Relaxed structures from a DFT study of an adlayer of RhCp on Rh(111)

They can include metastable forms and reference structures, such as a clean host or a free molecule. Learned potentials proposed many of the starting structures, and made any amorphous part.

A slab (C45H45Rh109), relaxed in rev-vdW-DF2 with the first 50 atoms held:
199
Lattice="13.4753 0 0 -6.7377 11.67 0 0 0 25" pbc="T T F"
Rh 0 1.556 6
Rh 2.695 1.556 6
Rh 5.39 1.556 6
Rh 8.085 1.556 6
Rh 10.78 1.556 6
Rh -1.347 3.89 6
Rh 1.348 3.89 6
Rh 4.043 3.89 6
Rh 6.738 3.89 6
Rh 9.433 3.89 6
Rh -2.695 6.224 6
Rh 0 6.224 6
Rh 2.695 6.224 6
Rh 5.39 6.224 6
Rh 8.085 6.224 6
Rh -4.043 8.558 6
Rh -1.347 8.558 6
Rh 1.348 8.558 6
Rh 4.043 8.558 6
Rh 6.738 8.558 6
Rh -5.39 10.892 6
Rh -2.695 10.892 6
Rh 0 10.892 6
Rh 2.695 10.892 6
Rh 5.39 10.892 6
Rh 1.348 0.778 8.2
Rh 4.043 0.778 8.2
Rh 6.738 0.778 8.2
Rh 9.433 0.778 8.2
Rh 12.128 0.778 8.2
Rh 0 3.112 8.2
Rh 2.695 3.112 8.2
Rh 5.39 3.112 8.2
Rh 8.085 3.112 8.2
Rh 10.78 3.112 8.2
Rh -1.347 5.446 8.2
Rh 1.348 5.446 8.2
Rh 4.043 5.446 8.2
Rh 6.738 5.446 8.2
Rh 9.433 5.446 8.2
Rh -2.695 7.78 8.2
Rh 0 7.78 8.2
Rh 2.695 7.78 8.2
Rh 5.39 7.78 8.2
Rh 8.085 7.78 8.2
Rh -4.043 10.114 8.2
Rh -1.347 10.114 8.2
Rh 1.348 10.114 8.2
Rh 4.043 10.114 8.2
Rh 6.738 10.114 8.2
Rh -1.337 2.339 10.331
Rh 1.358 2.343 10.341
Rh 9.421 2.338 10.341
Rh 2.696 0.003 10.402
Rh 5.386 0 10.361
Rh 4.031 2.332 10.397
Rh 6.725 2.346 10.352
Rh -2.691 4.665 10.376
Rh 0.003 4.662 10.391
Rh 2.7 4.675 10.4
Rh 5.388 4.673 10.404
Rh 8.077 4.67 10.409
Rh -1.336 7 10.353
Rh 1.35 7.006 10.373
Rh 4.043 7.01 10.393
Rh 6.739 7.004 10.36
Rh 9.432 6.996 10.383
Rh -5.386 9.331 10.364
Rh -2.68 9.335 10.366
Rh 0.001 9.333 10.382
Rh 2.704 9.339 10.36
Rh 5.39 9.343 10.37
Rh 1.356 11.663 10.384
Rh 4.047 11.663 10.377
Rh 6.737 11.651 10.383
Rh -0.002 1.528 12.478
Rh 5.381 1.581 12.544
Rh 8.066 1.573 12.493
Rh 10.75 1.562 12.45
Rh -2.688 6.212 12.535
Rh -4.008 8.502 12.515
Rh 1.332 8.582 12.55
Rh 4.063 8.554 12.546
Rh 6.755 8.554 12.532
Rh 0.004 10.871 12.537
Rh -1.315 3.852 12.574
Rh 1.361 3.904 12.565
Rh 4.063 3.887 12.646
Rh 6.72 3.856 12.594
Rh 9.488 3.887 12.607
Rh 0.015 6.198 12.629
Rh 2.693 6.231 12.574
Rh 5.393 6.224 12.608
Rh 8.098 6.213 12.598
Rh -1.297 8.535 12.57
Rh -5.385 10.894 12.595
Rh -2.709 10.854 12.637
Rh 2.664 10.919 12.65
Rh 2.69 1.556 12.652
Rh 5.422 10.915 12.731
H -3.513 8.653 14.318
C -3.531 9.808 14.323
C 4.283 9.839 14.374
H 4.403 8.709 14.471
Rh 5.524 0.001 14.646
H 7.607 0.839 14.635
Rh 1.105 2.321 14.607
C 10.197 4.035 14.593
C -4.849 10.42 14.564
Rh 9.442 1.151 14.725
Rh 12.054 1.509 14.667
H 10.035 5.127 14.722
Rh -1.577 6.98 14.665
Rh 6.887 7.106 14.677
H 7.262 4.939 14.772
Rh 0.903 7.401 14.783
H 7.865 9.641 14.757
Rh 5.52 2.694 14.904
H 2.133 9.855 14.933
C 3.045 10.446 14.886
C 5.403 10.581 14.949
C -1.931 3.609 15.106
H -1.104 4.328 15.084
H 3.747 6.686 15.111
H 6.354 10.103 15.143
Rh 3.374 1.376 15.224
H 4.538 4.965 15.23
C 9.242 3.18 15.307
H 8.191 3.417 15.288
H 1.733 4.851 15.253
C -2.584 10.262 15.364
C 7.264 0.739 15.729
C 6.724 5.089 15.732
C 2.823 6.779 15.677
H -1.876 9.524 15.747
C -4.667 11.372 15.67
C 1.78 5.787 15.805
C 5.33 4.668 15.918
C 4.885 11.53 15.927
C 3.416 11.351 15.971
H -3.49 7.507 16.059
H 0.524 10.177 16.089
C 11.341 2.728 16.239
H 2.987 3.872 16.235
C -3.352 11.161 16.229
H 1.222 0.019 16.272
C 9.902 2.459 16.355
C 2.435 7.906 16.449
C 0.172 11.171 16.367
C 6.758 1.846 16.551
C 2.462 2.991 16.569
H 0.36 3.753 16.605
C -2.604 7.163 16.622
H 3.022 8.805 16.59
H 7.284 2.793 16.686
C 1.021 2.893 16.718
C 0.779 6.305 16.691
C 7.23 7.858 16.735
H 12.185 0.032 16.847
H 10.397 4.956 16.8
H 7.885 7.01 16.945
H 2.868 11.363 16.919
C 7.352 4.969 17.006
H -0.129 5.811 17.029
H 5.152 6.971 16.994
C 1.174 7.633 17.047
H -1.485 2.702 17.111
C 5.822 7.816 17.121
H 8.414 5.096 17.206
C -2.643 5.841 17.241
H 9.432 2.119 17.28
C 5.149 4.51 17.326
C 7.746 9.106 17.278
H -4.678 9.376 17.279
H -3.083 11.282 17.279
C 3.056 2.001 17.417
H -1.909 9.108 17.586
H 4.101 1.99 17.712
C -2.032 8.032 17.655
H 0.612 8.297 17.696
C -0.369 11.514 17.663
C 6.278 1.213 17.769
C 0.796 1.9 17.755
H 4.206 4.332 17.835
C 5.526 8.979 17.808
C 6.73 9.757 17.941
C 6.383 4.682 17.971
H -0.178 1.606 18.145
C 1.996 1.377 18.169
H 4.561 9.238 18.246
H -0.653 10.794 18.431
C -2.082 5.907 18.498
H 6.824 10.682 18.51
H 5.954 1.765 18.65
C -1.706 7.274 18.755
H 2.13 0.595 18.916
H 6.56 4.596 19.042
H -1.959 5.074 19.19
H -1.248 7.64 19.674

A slab (C45H45Rh109), relaxed in rev-vdW-DF2 with the first 50 atoms held:
199
Lattice="13.4753 0 0 -6.7377 11.67 0 0 0 25" pbc="T T F"
Rh 0 1.556 6
Rh 2.695 1.556 6
Rh 5.39 1.556 6
Rh 8.085 1.556 6
Rh 10.78 1.556 6
Rh -1.347 3.89 6
Rh 1.348 3.89 6
Rh 4.043 3.89 6
Rh 6.738 3.89 6
Rh 9.433 3.89 6
Rh -2.695 6.224 6
Rh 0 6.224 6
Rh 2.695 6.224 6
Rh 5.39 6.224 6
Rh 8.085 6.224 6
Rh -4.043 8.558 6
Rh -1.347 8.558 6
Rh 1.348 8.558 6
Rh 4.043 8.558 6
Rh 6.738 8.558 6
Rh -5.39 10.892 6
Rh -2.695 10.892 6
Rh 0 10.892 6
Rh 2.695 10.892 6
Rh 5.39 10.892 6
Rh 1.348 0.778 8.2
Rh 4.043 0.778 8.2
Rh 6.738 0.778 8.2
Rh 9.433 0.778 8.2
Rh 12.128 0.778 8.2
Rh 0 3.112 8.2
Rh 2.695 3.112 8.2
Rh 5.39 3.112 8.2
Rh 8.085 3.112 8.2
Rh 10.78 3.112 8.2
Rh -1.347 5.446 8.2
Rh 1.348 5.446 8.2
Rh 4.043 5.446 8.2
Rh 6.738 5.446 8.2
Rh 9.433 5.446 8.2
Rh -2.695 7.78 8.2
Rh 0 7.78 8.2
Rh 2.695 7.78 8.2
Rh 5.39 7.78 8.2
Rh 8.085 7.78 8.2
Rh -4.043 10.114 8.2
Rh -1.347 10.114 8.2
Rh 1.348 10.114 8.2
Rh 4.043 10.114 8.2
Rh 6.738 10.114 8.2
Rh 6.738 2.346 10.346
Rh -1.342 7.006 10.343
Rh 1.349 2.33 10.364
Rh 4.037 2.332 10.371
Rh 9.435 2.328 10.37
Rh 12.119 2.333 10.358
Rh -2.689 4.66 10.369
Rh -0.004 4.651 10.374
Rh 2.696 4.668 10.395
Rh 5.392 4.672 10.373
Rh 8.091 4.672 10.381
Rh 1.339 7 10.368
Rh 4.035 6.999 10.376
Rh 6.736 7.003 10.353
Rh 9.432 6.994 10.368
Rh -5.388 9.332 10.37
Rh -2.694 9.342 10.37
Rh 0.003 9.343 10.388
Rh 2.687 9.338 10.36
Rh 5.389 9.329 10.359
Rh 6.744 11.647 10.402
Rh -4.04 11.665 10.404
Rh -1.358 11.662 10.402
Rh 1.359 11.663 10.405
Rh 4.046 11.657 10.392
Rh 0.001 1.546 12.51
Rh 10.767 1.555 12.511
Rh 1.342 3.869 12.546
Rh 6.757 3.912 12.521
Rh -2.699 6.235 12.503
Rh -4.047 8.52 12.528
Rh 4.01 8.52 12.495
Rh -1.317 8.576 12.536
Rh 6.737 8.556 12.53
Rh 2.705 1.581 12.554
Rh 5.394 1.573 12.584
Rh 8.061 1.555 12.568
Rh 4.051 3.905 12.602
Rh 9.429 3.897 12.589
Rh -0.015 6.18 12.571
Rh 2.661 6.213 12.579
Rh 5.356 6.222 12.584
Rh 8.08 6.219 12.585
Rh 1.296 8.552 12.576
Rh 0.005 10.886 12.614
Rh -1.361 3.856 12.661
Rh -5.391 10.897 12.7
Rh -2.652 10.884 12.72
Rh 2.681 10.871 12.736
Rh 5.421 10.867 12.662
C -3.795 9.65 14.338
C 3.794 9.68 14.343
H -3.799 8.5 14.388
H 3.58 8.563 14.354
C 9.956 4.178 14.605
Rh -1.499 7.118 14.596
Rh 6.744 7.167 14.643
Rh 6.719 0.875 14.696
Rh 9.471 1.131 14.749
Rh 1.346 1.234 14.697
Rh 12.147 1.25 14.668
Rh 5.784 3.236 14.697
C -2.034 4.074 14.663
Rh 1.037 7.06 14.732
C 5.14 10.154 14.673
H -1.474 5.031 14.816
H 9.542 5.184 14.777
H 5.9 9.369 14.807
C -4.985 10.337 14.818
C -2.614 10.332 14.829
Rh 3.933 1.524 14.854
H -1.659 9.818 14.973
H 7.602 9.752 15.032
H 7.526 5.018 15.067
H 4.853 5.451 15.12
C 2.827 10.45 15.102
H 2.585 4.746 15.314
H 1.817 10.092 15.285
C 9.413 3.121 15.478
H 3.876 7.089 15.475
C -1.71 3.014 15.641
C 5.011 11.19 15.704
H 1.068 3.394 15.763
C 2.21 5.626 15.825
H -3.566 7.183 15.815
C -4.538 11.342 15.777
C -3.056 11.366 15.767
H 8.406 3.176 15.873
C 6.869 4.824 15.927
C 2.894 6.89 15.886
C 5.436 5.055 15.959
C 3.57 11.306 16.003
C 10.499 2.498 16.177
H -0.874 3.187 16.321
H 8.19 0.555 16.408
C 1.527 2.607 16.359
H 3.651 3.374 16.358
C -2.651 7.105 16.436
C 0.973 5.771 16.53
H 5.749 11.218 16.517
C 2.978 2.552 16.616
C 2.086 7.799 16.627
H 0.109 9.837 16.624
C 7.126 0.423 16.731
H 0.206 5.022 16.695
H -5.044 11.427 16.737
H -2.505 11.463 16.71
C 6.912 7.786 16.753
H -2.749 4.881 16.898
H 2.34 8.82 16.89
H 7.309 6.784 16.979
C 0.887 7.124 16.987
H 3.232 11.508 17.024
H -4.611 8.873 17.121
H -2.372 9.254 17.126
H 10.425 2.052 17.172
C -2.517 5.882 17.237
H 4.713 7.475 17.248
C 0.003 10.761 17.192
C 7.296 4.66 17.282
C 5.038 5 17.33
C 5.594 8.093 17.336
C 7.79 8.841 17.27
C -2.347 8.197 17.367
C 0.892 1.993 17.481
H 0.049 7.551 17.533
H -0.18 1.882 17.637
H 8.321 4.501 17.611
H 4.025 5.122 17.708
C 6.777 1.341 17.816
H 6.977 2.407 17.811
C 3.138 1.891 17.872
C 6.175 4.77 18.116
C 5.697 9.214 18.117
C 7.068 9.675 18.085
H 4.1 1.692 18.339
C 1.884 1.542 18.376
C -0.55 10.89 18.446
C -2.126 6.22 18.507
C -2.022 7.659 18.588
H 4.892 9.66 18.704
H -6.009 10.512 18.66
C 6.226 0.61 18.838
H -0.941 10.083 19.06
H 6.181 4.67 19.201
H 1.7 1.015 19.311
H -1.942 5.527 19.328
H -1.742 8.209 19.486
H 5.889 0.999 19.799
